Relaxed point defects in Sc3IrO6 (R-3)

Each is one defect in a periodic cell, named by the atoms that it adds and removes. Nearby atoms may have rearranged, and its site needn't be the most stable one. Unless it was free, the lattice is the bulk crystal's, which may come from another functional.

Sc in place of one O atom (Ir8O47Sc25, charge -2, atomic moments summing to 0.9 μB), loosely relaxed in r2SCAN:
80
Lattice="0 0 -10.3668 -8.8506 5.1099 -3.4556 8.8506 5.1099 -3.4556" pbc="T T T"
O 0.579 8.712 -16.071
Ir -4.337 7.704 -15.529
Sc -1.271 8.567 -15.2
O 5.005 6.125 -14.441
O 2.378 7.852 -14.387
Ir -0.012 5.121 -13.696
O -0.959 8.436 -13.15
O -5.254 4.241 -13.128
O 3.658 4.224 -13.045
O 7.28 5.397 -12.71
Sc -3.677 5.584 -12.459
O -1.564 5.279 -12.388
Sc 5.219 5.676 -12.444
Sc 2.173 8.071 -12.427
O 0.603 3.743 -12.257
O 0.949 6.32 -12.322
Sc -1.42 3.345 -11.711
O -5.399 6.433 -11.651
O 3.466 6.505 -11.652
O -2.914 7.408 -11.657
Sc -6.822 4.737 -11.643
Sc 2.206 4.868 -11.563
Sc -0.818 7.084 -11.603
O 5.535 4.094 -11.097
O 2.776 2.793 -10.975
O -3.388 4.025 -11.04
O 0.724 8.506 -10.867
O -1.081 3.665 -9.673
Ir 8.297 5.327 -9.748
O -6.986 4.973 -9.616
O 1.819 4.959 -9.563
O -0.775 6.718 -9.542
O 0.945 1.27 -9.191
Sc 5.847 4.233 -9.052
Sc 2.281 2.87 -8.974
Sc -3.09 4.28 -9.021
O -3.844 6.246 -8.97
O 4.996 6.251 -8.983
O 2.903 7.868 -8.907
Sc 0.836 8.053 -8.867
Ir -0.006 5.063 -8.567
O -0.93 9.181 -8.568
Sc -0.807 2.087 -8.331
O -2.935 2.377 -8.254
O -5.029 4.019 -8.194
O 3.873 3.982 -8.219
Sc -5.809 5.988 -8.231
Sc -2.286 7.363 -8.238
Sc 3.121 5.923 -8.124
O 0.82 3.427 -7.57
O -1.839 5.255 -7.581
O 1.056 6.486 -7.515
O 6.657 5.09 -7.39
Ir 4.409 2.563 -6.853
Ir -4.427 2.589 -6.848
O -1.028 2.111 -6.24
O -5.379 6.219 -6.169
O -2.543 7.539 -6.231
O 3.367 6.191 -6.13
O 2.852 2.804 -5.552
Sc -2.167 5.448 -5.551
Sc 0.726 3.092 -5.514
O -3.487 3.792 -5.478
Sc 1.352 6.844 -5.47
O 5.267 3.759 -5.385
Sc 6.447 5.519 -5.373
O -7.408 4.991 -5.085
Sc -5.224 4.624 -4.776
O -1.002 3.964 -4.656
Sc 3.527 4.61 -4.683
O 1.483 4.874 -4.707
O -0.596 6.508 -4.742
Sc -2.359 2.243 -4.529
O -3.635 6.038 -4.118
O 1.175 1.604 -4.027
Sc -0.171 0.103 -3.687
O -1.185 1.895 -2.826
Sc 1.527 1.897 -2.008
Ir -4.266 2.592 -1.886
Ir -0.095 0.32 -0.329

Sc in place of one O atom (Ir8O47Sc25, charge -4, atomic moments summing to 0.9 μB), loosely relaxed in r2SCAN:
80
Lattice="0 0 -10.3668 -8.8506 5.1099 -3.4556 8.8506 5.1099 -3.4556" pbc="T T T"
Ir 0.006 10.166 -17.212
O 0.571 8.748 -15.868
Sc -1.47 8.356 -15.087
O 2.599 7.897 -14.421
O 3.727 4.236 -13.087
O -1.058 8.717 -13.072
O -5.258 4.252 -12.994
O -1.605 5.525 -12.651
O 0.677 3.679 -12.601
Sc -3.675 5.718 -12.488
Sc 5.33 5.74 -12.454
O 1.062 6.376 -12.383
Sc 2.297 7.981 -12.35
O 7.423 5.181 -12.237
Ir -4.46 2.612 -11.991
Ir 4.408 2.559 -12.048
Sc -1.369 3.626 -11.984
Sc 2.224 4.85 -11.702
O 3.618 6.456 -11.692
Sc -0.712 7.203 -11.652
O -2.953 7.507 -11.69
Sc -6.752 4.878 -11.588
O -5.368 6.47 -11.557
O -3.365 4.139 -11.094
O 2.623 2.838 -11.025
O 5.455 4.04 -11.003
O 0.96 8.454 -10.895
O -0.776 4.253 -10.18
O 2.04 5.023 -9.68
O -1.029 7.162 -9.728
O 1.406 1.147 -9.525
Sc -0.306 2.445 -9.456
O -7.101 4.942 -9.544
O -2.252 2.377 -9.069
Sc -2.995 4.255 -9.04
Sc 5.813 4.309 -8.95
Sc 0.694 8.135 -8.957
Sc 2.322 2.99 -8.885
O -3.898 6.201 -8.942
O 4.916 6.208 -8.847
Ir 0.246 5.102 -8.661
O 2.723 7.923 -8.637
O -4.864 3.953 -8.189
Sc -5.809 5.879 -8.161
Sc -2.316 7.31 -8.204
O 3.866 4.036 -8.08
Sc 2.958 6.022 -8.1
O -1.101 8.993 -8.012
O -1.668 5.296 -7.734
O 0.698 2.341 -7.505
O 7.006 5.275 -7.435
O 0.952 6.538 -7.392
Sc -1.307 1.646 -7.202
Ir -4.217 2.476 -6.868
Ir 4.436 2.57 -6.798
O -2.677 7.361 -6.166
O -5.524 6.185 -6.147
O 3.343 6.203 -6.048
O -1.209 3.257 -5.945
Sc -2.061 5.186 -5.654
Sc 0.788 2.997 -5.538
O 5.342 3.829 -5.466
Sc 1.357 6.821 -5.451
O 2.925 2.717 -5.418
O -3.61 3.779 -5.376
Sc 6.672 5.44 -5.431
Ir -0.147 0.132 -5.2
O -7.498 4.937 -4.894
O 1.491 4.815 -4.791
O -0.635 6.464 -4.826
Sc -5.353 4.592 -4.663
Sc 3.595 4.587 -4.705
Sc -2.382 2.187 -4.649
O 0.971 1.493 -4.097
O -3.74 6.022 -4.123
O 5.149 6.042 -4.111
Ir -0.157 4.948 -3.598
O -2.68 2.38 -2.651
Sc 1.399 1.779 -2.076
O -0.575 1.567 -1.135

Ir in place of one O atom (Ir9O47Sc24, charge +1), loosely relaxed in r2SCAN:
80
Lattice="0 0 -10.3668 -8.8506 5.1099 -3.4556 8.8506 5.1099 -3.4556" pbc="T T T"
O 0.563 8.785 -15.912
Ir 4.38 7.663 -15.517
Sc -1.37 8.442 -15.107
O 2.581 7.825 -14.493
Ir -8.845 5.107 -13.81
O -5.236 4.193 -13.108
O 3.656 4.189 -13.102
O -1.023 8.588 -13.042
O -1.565 5.336 -12.558
O 0.58 3.652 -12.507
O 7.29 5.315 -12.491
Sc -3.644 5.614 -12.494
O 0.926 6.27 -12.513
Sc 2.221 7.958 -12.467
Sc 5.192 5.585 -12.444
Sc -1.413 3.438 -11.819
Sc -6.695 4.775 -11.659
Sc 2.158 4.772 -11.698
O 3.478 6.436 -11.696
O -2.903 7.427 -11.669
O -5.35 6.415 -11.637
Sc -0.803 7.081 -11.641
O 2.619 2.716 -11.097
O -3.421 4.036 -11.065
O 5.457 3.967 -11.045
O 0.779 8.501 -11.038
Ir -4.411 7.652 -10.309
O -1.114 3.931 -9.868
O 1.842 4.946 -9.67
O -7.096 4.917 -9.624
O -0.776 6.766 -9.607
O 1.132 1.247 -9.205
Sc 2.442 2.878 -9.07
Sc -3.092 4.284 -9.03
Sc 5.825 4.262 -9.007
O -3.855 6.209 -8.97
O 4.95 6.232 -8.957
O 2.893 7.872 -9.042
Sc 0.8 8.162 -9.036
Sc -0.511 2.344 -8.787
Ir 8.756 5.147 -8.667
Ir 0.028 5.143 -8.646
O -4.997 3.945 -8.277
O 3.907 4 -8.198
Sc -5.808 5.906 -8.228
Sc 3.046 5.941 -8.198
Sc -2.266 7.338 -8.195
O -0.966 8.993 -8.199
O -2.714 2.275 -8.12
O 0.872 3.465 -7.683
O -1.791 5.264 -7.619
O 1.06 6.581 -7.586
O 7.049 5.25 -7.516
Ir -1.257 0.968 -7.023
Ir -4.399 2.542 -6.892
O -5.525 6.161 -6.22
O 3.365 6.163 -6.173
O -2.612 7.471 -6.181
Sc 0.84 3.047 -5.646
Sc -2.172 5.4 -5.594
Sc 1.372 6.819 -5.568
O 2.898 2.733 -5.503
O -3.506 3.771 -5.529
O 5.367 3.776 -5.504
Sc 6.658 5.43 -5.502
Ir -4.436 7.634 -5.192
O -0.941 3.793 -4.892
Sc -5.255 4.596 -4.764
Sc 3.616 4.589 -4.752
O -7.365 4.89 -4.816
O 1.514 4.851 -4.844
O -0.58 6.501 -4.829
Sc -2.329 2.213 -4.722
O 0.957 1.457 -4.192
O -3.685 5.993 -4.157
O 5.159 6.033 -4.097
Ir -0.014 5.054 -3.506
O -2.682 2.37 -2.734
Sc 1.347 1.714 -2.138
O -0.602 1.479 -1.271

Ir in place of one O atom (Ir9O47Sc24, charge +3), loosely relaxed in r2SCAN:
80
Lattice="0 0 -10.3668 -8.8506 5.1099 -3.4556 8.8506 5.1099 -3.4556" pbc="T T T"
O 0.605 8.811 -16.022
Sc -1.308 8.49 -15.218
O 2.665 7.915 -14.566
O 4.746 6.126 -14.26
O -1.012 8.76 -13.22
O -5.083 4.161 -13.099
O 3.6 4.184 -13.058
O 7.239 5.442 -12.674
O -1.567 5.473 -12.576
O 0.545 3.596 -12.468
Sc -3.65 5.745 -12.494
O 0.939 6.35 -12.511
Sc 2.252 8.015 -12.512
Sc 5.054 5.629 -12.264
Ir -4.379 2.587 -11.994
Sc -1.332 3.715 -11.676
Sc -6.68 4.825 -11.72
Sc 2.093 4.787 -11.672
O -5.413 6.494 -11.715
Sc -0.784 7.237 -11.732
O -2.87 7.533 -11.666
O 3.366 6.467 -11.586
O 2.633 2.727 -11.056
O 5.509 4.004 -11.102
O -3.405 4.178 -11.066
O 0.783 8.605 -11.08
Ir -2.109 1.323 -10.973
O -1.045 3.748 -9.667
O -6.986 4.962 -9.704
O -0.734 6.731 -9.709
O 1.803 4.977 -9.64
O 0.904 1.248 -9.115
Sc 5.753 4.259 -9.128
Sc 0.894 8.047 -9.079
Sc 2.245 2.919 -9.049
Sc -3.097 4.286 -9.013
O -3.845 6.237 -8.978
O 5.014 6.236 -8.982
O 2.941 7.865 -8.951
Ir -8.8 5.113 -8.732
Ir 0.016 5.129 -8.609
O -0.818 8.86 -8.259
Sc -0.794 2.151 -8.246
O -2.892 2.356 -8.225
O -5.018 3.967 -8.232
O 3.851 3.985 -8.239
Sc -5.796 5.927 -8.224
Sc 3.099 5.928 -8.159
Sc -2.221 7.218 -8.18
O 7.08 5.262 -7.848
O 0.768 3.475 -7.601
O -1.803 5.226 -7.575
O 1.107 6.553 -7.57
Ir -4.417 2.563 -6.861
Ir 4.423 2.557 -6.882
O -0.761 1.652 -6.255
O -5.462 6.157 -6.19
O -2.599 7.477 -6.191
O 3.454 6.22 -6.121
Sc 6.887 4.928 -5.955
O 2.881 2.732 -5.55
Sc 0.807 3.043 -5.578
Sc 1.396 6.839 -5.58
O -3.44 3.746 -5.511
O 5.391 3.73 -5.489
Sc -2.154 5.419 -5.542
Ir -4.425 7.649 -5.185
Sc -2.203 2.207 -4.794
O -0.946 3.854 -4.764
Sc -5.185 4.582 -4.756
O -7.318 4.894 -4.777
O 1.532 4.881 -4.803
O -0.543 6.547 -4.792
Sc 3.566 4.526 -4.728
O -3.663 6.018 -4.159
O 1.027 1.449 -4.13
Ir 0.008 5.101 -3.463
O -2.443 2.175 -2.495
Sc 1.476 1.691 -2.125
Ir -0.032 0.1 -0.139

Ir in place of one O atom (Ir9O47Sc24, charge -1), loosely relaxed in r2SCAN:
80
Lattice="0 0 -10.3668 -8.8506 5.1099 -3.4556 8.8506 5.1099 -3.4556" pbc="T T T"
O 0.605 8.789 -15.955
Ir 4.384 7.688 -15.499
Sc -1.339 8.548 -15.118
O 2.569 7.805 -14.493
O -5.188 4.234 -13.105
O 3.662 4.205 -13.11
O -0.978 8.618 -13.091
O 7.288 5.271 -12.677
O 0.598 3.687 -12.495
O -1.526 5.372 -12.485
Sc 5.245 5.619 -12.464
Sc -3.605 5.668 -12.469
O 0.967 6.296 -12.487
Sc 2.26 7.979 -12.449
Ir 4.446 2.571 -12.092
Ir -0.021 10.196 -12.079
Sc -1.368 3.459 -11.769
Sc -6.663 4.765 -11.661
Sc 2.184 4.794 -11.685
O -5.338 6.44 -11.651
O 3.497 6.436 -11.674
O -2.862 7.489 -11.667
Sc -0.747 7.153 -11.639
O 2.637 2.737 -11.094
O -3.408 4.076 -11.054
O 5.499 4.033 -11.049
O 0.894 8.396 -10.962
O -1.072 3.822 -9.802
O 1.838 4.955 -9.665
O -7.046 4.911 -9.642
O -0.794 6.758 -9.607
O 1.151 1.182 -9.21
Sc 2.394 2.88 -9.063
Sc -3.058 4.3 -9.021
Sc 5.89 4.332 -9.006
O -3.859 6.241 -8.964
Sc 0.825 8.143 -9.002
O 4.918 6.258 -8.916
O 2.924 7.874 -8.938
Sc -0.605 2.115 -8.748
Ir 0.024 5.128 -8.638
O -4.98 3.981 -8.257
O -0.959 9.002 -8.272
O -2.838 2.342 -8.234
O 3.916 3.995 -8.239
Sc -5.822 5.946 -8.238
Sc 3.043 5.924 -8.177
Sc -2.265 7.359 -8.21
O 0.851 3.43 -7.734
O -1.789 5.293 -7.607
O 1.049 6.568 -7.564
O 7.043 5.281 -7.494
Ir 0.047 10.189 -6.978
Ir -4.433 2.569 -6.869
Ir 4.447 2.567 -6.869
Ir -1.375 1.382 -6.705
O -5.474 6.22 -6.225
O 3.37 6.174 -6.152
O -2.589 7.511 -6.187
Sc 0.697 2.965 -5.694
O 2.863 2.743 -5.57
Sc -2.166 5.457 -5.585
O -3.526 3.85 -5.546
O 5.349 3.792 -5.493
Sc 6.655 5.452 -5.513
Sc 1.357 6.803 -5.547
O 1.479 4.835 -4.857
O -7.302 4.913 -4.881
O -0.96 3.891 -4.813
Sc -5.241 4.65 -4.753
Sc 3.573 4.574 -4.759
O -0.589 6.555 -4.804
Sc -2.369 2.315 -4.678
O 1.011 1.497 -4.169
O -3.656 6.047 -4.128
O 5.124 6.047 -4.114
Ir -0.001 5.108 -3.476
O -2.661 2.417 -2.65
Sc 1.367 1.739 -2.169
O -0.572 1.474 -1.318

Ir in place of one O atom (Ir9O47Sc24, charge -3), loosely relaxed in r2SCAN:
80
Lattice="0 0 -10.3668 -8.8506 5.1099 -3.4556 8.8506 5.1099 -3.4556" pbc="T T T"
O 0.545 8.799 -15.925
Sc -1.46 8.634 -15.055
O 2.557 7.78 -14.521
O 3.68 4.217 -13.157
O -5.204 4.242 -13.12
O -0.925 8.544 -13.031
O 7.25 5.304 -12.764
O 0.63 3.651 -12.528
O -1.53 5.343 -12.488
Sc -3.616 5.647 -12.49
O 0.994 6.237 -12.46
Sc 2.254 7.923 -12.463
Sc 5.211 5.562 -12.449
Ir -4.473 2.585 -12.063
Ir -0.03 10.155 -12.056
Ir 4.535 2.675 -12.041
Sc -1.32 3.437 -11.777
Sc -6.687 4.739 -11.692
Sc 2.227 4.716 -11.702
O -5.346 6.413 -11.627
O 3.491 6.405 -11.647
Sc -0.728 7.097 -11.632
O -2.855 7.435 -11.627
O 2.645 2.663 -11.138
O -3.398 4.065 -11.059
O 0.915 8.35 -10.958
O 5.976 4.777 -10.708
Ir -4.417 7.659 -10.308
O -1.05 3.805 -9.809
O -7.103 4.832 -9.68
O 1.85 4.933 -9.691
O -0.808 6.763 -9.595
O 1.142 1.181 -9.204
Sc 2.427 2.855 -9.113
Sc -3.049 4.282 -9.029
O -3.869 6.221 -8.957
O 2.903 7.863 -8.953
Sc 0.823 8.154 -8.999
Sc 5.899 4.333 -8.822
O 4.905 6.332 -8.784
Sc -0.593 2.127 -8.681
Ir 0.034 5.13 -8.657
O -4.967 3.899 -8.349
Sc -5.882 5.896 -8.332
O -0.968 9.003 -8.277
O -2.837 2.355 -8.222
O 3.897 3.993 -8.208
Sc 3.027 5.928 -8.177
Sc -2.285 7.366 -8.209
O 0.916 3.458 -7.785
O -1.776 5.307 -7.616
O 1.028 6.576 -7.567
O 7.082 5.316 -7.429
Ir 0.034 10.191 -6.976
Ir -4.43 2.558 -6.863
Ir -1.376 1.352 -6.682
O -5.701 5.845 -6.411
O 3.339 6.194 -6.16
O -2.541 7.561 -6.204
Sc 0.632 2.985 -5.752
O 2.843 2.75 -5.582
O -3.505 3.86 -5.573
Sc -2.198 5.518 -5.59
O 5.342 3.805 -5.509
Sc 6.653 5.473 -5.457
Sc 1.294 6.817 -5.543
O 1.47 4.869 -4.864
O -0.977 3.96 -4.832
Sc 3.551 4.581 -4.784
Sc -5.24 4.655 -4.819
O -7.308 4.881 -4.815
O -0.626 6.569 -4.76
Sc -2.325 2.352 -4.681
O 0.935 1.561 -4.241
O -3.676 6.049 -4.13
O 5.104 6.065 -4.138
Ir -0.001 5.105 -3.476
O -2.648 2.441 -2.643
Sc 1.418 1.661 -2.251
O -0.537 1.458 -1.358

Ir in place of one O atom (Ir9O47Sc24, charge +2, atomic moments summing to 1 μB), loosely relaxed in r2SCAN:
80
Lattice="0 0 -10.3668 -8.8506 5.1099 -3.4556 8.8506 5.1099 -3.4556" pbc="T T T"
O 0.609 8.796 -16.001
Sc -1.305 8.496 -15.222
O 2.616 7.917 -14.562
O 4.723 6.175 -14.268
O -1.011 8.759 -13.218
O -5.145 4.242 -13.127
O 3.608 4.184 -13.061
O 7.277 5.423 -12.666
O -1.575 5.45 -12.562
O 0.54 3.594 -12.453
Sc -3.662 5.73 -12.498
O 0.94 6.34 -12.5
Sc 2.256 8.01 -12.518
Sc 5.07 5.645 -12.309
Ir -4.443 2.618 -12.045
Sc -1.354 3.667 -11.669
Sc -6.686 4.826 -11.715
Sc 2.101 4.78 -11.675
O -5.408 6.506 -11.697
Sc -0.792 7.221 -11.74
O -2.876 7.53 -11.679
O 3.375 6.462 -11.591
O 2.637 2.721 -11.054
O 5.511 4.021 -11.107
O -3.428 4.173 -11.067
O 0.779 8.595 -11.093
Ir -2.084 1.303 -10.957
O -1.052 3.747 -9.659
O -6.98 4.973 -9.69
O -0.742 6.731 -9.722
O 1.803 4.974 -9.644
O 0.918 1.254 -9.094
Sc 5.758 4.264 -9.131
Sc 0.901 8.042 -9.09
Sc 2.247 2.917 -9.044
Sc -3.099 4.28 -9.026
O -3.842 6.24 -8.977
O 5.019 6.237 -8.978
O 2.95 7.854 -8.958
Ir -8.801 5.115 -8.729
Ir 0.013 5.136 -8.61
Sc -0.788 2.146 -8.252
O -2.884 2.357 -8.226
O -5.017 3.967 -8.23
O 3.855 3.987 -8.242
Sc -5.791 5.936 -8.22
Sc 3.094 5.927 -8.161
Sc -2.214 7.22 -8.183
O -0.799 8.84 -8.248
O 7.079 5.259 -7.838
O 0.771 3.481 -7.594
O -1.808 5.228 -7.577
O 1.11 6.565 -7.576
Ir -4.408 2.557 -6.863
Ir 4.43 2.568 -6.876
O -0.764 1.658 -6.245
O -5.456 6.172 -6.192
O -2.594 7.479 -6.193
O 3.419 6.2 -6.138
Sc 6.917 4.939 -5.928
Sc 0.811 3.045 -5.572
Sc 1.391 6.833 -5.579
O 2.889 2.742 -5.542
O -3.433 3.74 -5.51
O 5.404 3.739 -5.478
Sc -2.15 5.415 -5.544
Ir -4.417 7.656 -5.184
Sc -2.208 2.205 -4.763
O -0.946 3.851 -4.757
Sc -5.187 4.588 -4.771
O -7.297 4.866 -4.836
O 1.531 4.878 -4.79
O -0.549 6.54 -4.787
Sc 3.583 4.556 -4.727
O -3.645 6.02 -4.167
O 1.026 1.454 -4.125
Ir 0.004 5.094 -3.452
O -2.483 2.163 -2.485
Sc 1.457 1.677 -2.108
Ir 0.021 0.079 -0.137

Zr in place of one Sc atom (Ir8O48Sc23Zr, charge -1), relaxed in r2SCAN:
80
Lattice="0 0 -10.3668 -8.8506 5.1099 -3.4556 8.8506 5.1099 -3.4556" pbc="T T T"
O 0.574 8.807 -15.949
Ir 4.402 7.677 -15.546
Sc -1.375 8.533 -15.179
O 2.585 7.836 -14.542
Ir -0.003 5.129 -13.809
O -1.068 8.795 -13.155
O -5.217 4.199 -13.133
O 3.689 4.233 -13.099
O 0.599 3.679 -12.485
O -1.537 5.335 -12.466
Sc -3.632 5.625 -12.517
Sc 5.262 5.673 -12.473
O 0.96 6.328 -12.451
Sc 2.269 7.98 -12.508
O 7.377 5.402 -12.422
Ir 4.436 2.563 -12.096
Sc -0.835 7.21 -11.753
O -2.974 7.485 -11.802
Sc -1.37 3.396 -11.728
Sc -6.683 4.807 -11.68
Sc 2.181 4.77 -11.675
O -5.345 6.413 -11.691
O 3.492 6.445 -11.707
O 2.638 2.699 -11.06
O -3.378 4.04 -11.083
O 5.469 4.075 -11.083
O 0.823 8.616 -11.122
O -0.945 7.087 -9.818
O -1.079 3.514 -9.707
O -7.04 4.927 -9.657
O 1.8 4.895 -9.665
O 0.973 1.218 -9.151
Sc -3.031 4.271 -9.056
Sc 0.709 8.146 -9.103
Sc 2.293 2.919 -8.975
Sc 5.773 4.315 -9.047
O -3.846 6.208 -9.038
O 4.946 6.253 -8.973
O 2.845 7.861 -9.031
Ir -0.001 4.903 -8.593
O -4.971 3.967 -8.289
Sc -2.267 7.343 -8.293
O -2.847 2.377 -8.187
O 3.85 4.027 -8.201
Sc -5.775 5.92 -8.224
Sc 2.981 5.951 -8.229
O -0.98 9.016 -8.239
Zr -0.603 2.155 -8.142
O -1.824 5.282 -7.627
O 7.033 5.283 -7.609
O 0.953 6.54 -7.648
O 1.204 2.634 -7.254
Ir -4.434 2.562 -6.896
Ir 4.419 2.561 -6.885
O -0.914 1.645 -6.15
O -5.453 6.167 -6.193
O 3.337 6.213 -6.215
O -2.607 7.528 -6.222
O -3.502 3.795 -5.554
O 5.362 3.819 -5.573
Sc 6.678 5.433 -5.589
Sc -2.171 5.454 -5.609
Sc 1.329 6.829 -5.627
O 3.015 2.776 -5.359
Sc 0.856 3.034 -5.408
Ir -0.01 0.018 -5.188
O -7.363 4.868 -4.853
Sc -2.319 2.263 -4.754
O -0.975 3.907 -4.777
Sc -5.266 4.579 -4.789
O 1.541 4.93 -4.781
O -0.598 6.565 -4.784
Sc 3.637 4.644 -4.745
O -3.671 6.011 -4.168
O 1.061 1.428 -4.106
O 5.207 6.056 -4.132
Ir 8.834 5.116 -3.488
O -2.642 2.403 -2.739
Sc 1.389 1.708 -2.089
O -0.578 1.437 -1.392

Zr in place of one Sc atom (Ir18O108Sc53Zr, charge +1), relaxed in r2SCAN:
180
Lattice="4.4253 -7.6649 10.3668 -8.8506 0 10.3668 -4.4253 -7.6649 -10.3668" pbc="T T T"
Ir -4.43 -7.663 -5.191
O -3.673 -9.291 -4.16
O -6.233 -7.498 -4.155
O -3.39 -6.178 -4.157
O -1.535 -10.007 -2.104
Sc -3.629 -9.699 -2.132
O -7.904 -9.002 -2.101
Sc -6.598 -7.343 -2.124
Sc -3.058 -5.949 -2.124
O -3.844 -3.985 -2.099
O -0.586 -13.901 -1.353
Sc -1.379 -11.939 -1.359
O -5.375 -8.884 -1.352
O -5.007 -6.237 -1.354
Sc -6.683 -10.549 -1.327
Sc -9.654 -8.179 -1.327
Sc -0.803 -8.176 -1.323
O -2.897 -7.876 -1.349
Sc -5.793 -4.272 -1.318
Sc -2.252 -2.885 -1.324
O -0.944 -1.213 -1.349
O -3.378 -11.284 -0.699
O -8.087 -6.758 -0.699
O -1.811 -4.951 -0.697
Ir -4.429 -7.664 0.002
Ir -0.002 0 0.001
O -1.04 -11.724 0.704
O -7.047 -10.38 0.697
O -9.617 -8.577 0.697
O -0.76 -8.591 0.708
O -5.464 -4.041 0.703
O -2.613 -2.709 0.702
Sc -3.1 -11.031 1.315
Sc -8.046 -7.154 1.323
Sc -2.174 -4.787 1.325
O -1.518 -15.104 1.386
O -3.855 -9.091 1.361
O -5.957 -7.454 1.357
O -3.478 -6.45 1.357
O 0.58 -1.423 1.36
Ir -8.853 -10.221 1.728
Ir 0.002 -10.225 1.736
Ir -4.423 -2.555 1.729
Zr -0.805 -13.27 2.127
O -2.892 -12.994 2.089
O -5.011 -11.347 2.1
Sc -5.812 -9.379 2.138
Sc -11.084 -8.019 2.14
Sc -2.255 -7.989 2.134
O -9.801 -6.336 2.103
O -0.949 -6.33 2.101
Sc -5.229 -5.622 2.136
O -7.326 -5.322 2.102
O -0.578 -3.683 2.1
Sc -1.364 -1.743 2.142
O -1.817 -10.082 2.748
O -8.085 -11.866 2.753
O 0.769 -11.894 2.762
O -10.661 -10.064 2.76
O -7.816 -8.731 2.759
O 1.037 -8.742 2.751
O -3.657 -4.198 2.757
O -6.231 -2.394 2.756
O -3.375 -1.07 2.757
Ir -4.425 -12.778 3.453
Ir -8.851 -5.113 3.458
Ir -0.001 -5.111 3.457
O -0.784 -13.673 4.132
O -5.472 -9.155 4.157
O -11.47 -7.825 4.154
O -2.616 -7.832 4.153
O -5.191 -6.023 4.157
O -1.043 -1.49 4.158
O -3.844 -14.202 4.811
O -5.948 -12.565 4.8
Sc -8.05 -12.264 4.775
Sc 0.826 -12.25 4.827
O -3.483 -11.561 4.813
Sc -11.024 -9.897 4.786
Sc -2.178 -9.893 4.783
Sc -7.483 -8.504 4.785
Sc 1.367 -8.5 4.778
O -8.271 -6.541 4.813
O 0.578 -6.543 4.808
O -10.375 -4.895 4.82
O -1.53 -4.903 4.811
Sc -3.625 -4.603 4.782
O -7.901 -3.894 4.808
O 0.945 -3.892 4.813
Sc -6.592 -2.231 4.779
Sc -3.06 -0.842 4.788
Ir -4.426 -7.67 5.184
Sc -5.799 -14.495 5.586
Sc -2.276 -13.095 5.618
O -9.799 -11.44 5.555
O -0.952 -11.447 5.555
Sc -5.234 -10.729 5.592
O -7.326 -10.436 5.559
O 1.533 -10.429 5.558
O -9.434 -8.793 5.559
O -0.581 -8.796 5.553
Sc -10.214 -6.829 5.59
Sc -1.371 -6.83 5.587
Sc -6.678 -5.439 5.589
Sc 2.171 -5.439 5.576
O -5.372 -3.775 5.558
Sc -9.642 -3.058 5.586
Sc -0.808 -3.077 5.59
O -2.897 -2.77 5.558
O -5.006 -1.124 5.557
O -7.809 -13.841 6.209
O -3.66 -9.316 6.214
O -6.233 -7.508 6.214
O 2.616 -7.507 6.207
O -3.383 -6.184 6.212
O -8.08 -1.645 6.21
Ir -8.853 -10.222 6.913
Ir -0.002 -10.225 6.909
Ir -4.427 -2.555 6.912
O -5.474 -14.264 7.611
O -2.626 -12.934 7.621
O -5.199 -11.131 7.615
O -9.897 -6.598 7.612
O -1.038 -6.595 7.612
O -7.045 -5.27 7.611
O 1.809 -5.271 7.604
O -9.617 -3.461 7.61
O -0.758 -3.467 7.613
Sc -7.483 -13.612 8.229
Sc -3.627 -9.712 8.239
Sc -6.599 -7.337 8.237
Sc 2.25 -7.343 8.226
Sc -3.06 -5.95 8.235
Sc -8.046 -2.051 8.231
O -8.275 -11.652 8.27
O -1.529 -10.013 8.262
O -7.907 -9.004 8.268
O 0.948 -9.007 8.26
O -3.846 -3.986 8.264
O -5.956 -2.342 8.265
Ir -4.432 -12.777 8.644
Ir -8.854 -5.11 8.639
Ir 0.004 -5.113 8.643
Sc -6.684 -10.543 9.043
O -5.377 -8.884 9.014
Sc -0.808 -8.18 9.032
O -2.899 -7.88 9.01
O -5.008 -6.236 9.012
Sc -5.794 -4.273 9.039
O -7.335 -0.212 9.016
O -6.238 -12.62 9.674
O -3.385 -11.292 9.671
O -8.092 -6.756 9.669
O 0.771 -6.765 9.672
O -1.806 -4.952 9.665
O -7.811 -3.624 9.667
Ir -4.426 -7.665 10.365
O -7.04 -10.386 11.077
O -0.777 -8.578 11.063
O -5.467 -4.042 11.064
O -7.908 -14.106 11.729
Sc -6.55 -12.44 11.686
Sc -3.048 -11.056 11.692
O -3.844 -9.096 11.719
O -5.955 -7.451 11.721
Sc 0.765 -7.186 11.684
Sc -8.046 -7.149 11.69
O -3.479 -6.446 11.719
Sc -2.18 -4.784 11.685
Sc -7.479 -3.398 11.686
O -4.998 -11.34 12.474
Sc -5.787 -9.373 12.497
Sc -2.266 -7.992 12.501
O -0.945 -6.331 12.464
Sc -5.229 -5.621 12.495
O -7.323 -5.321 12.467
O -5.469 -9.147 14.519
O -2.618 -7.825 14.522
O -5.192 -6.021 14.518
Ir -4.425 -7.664 15.548
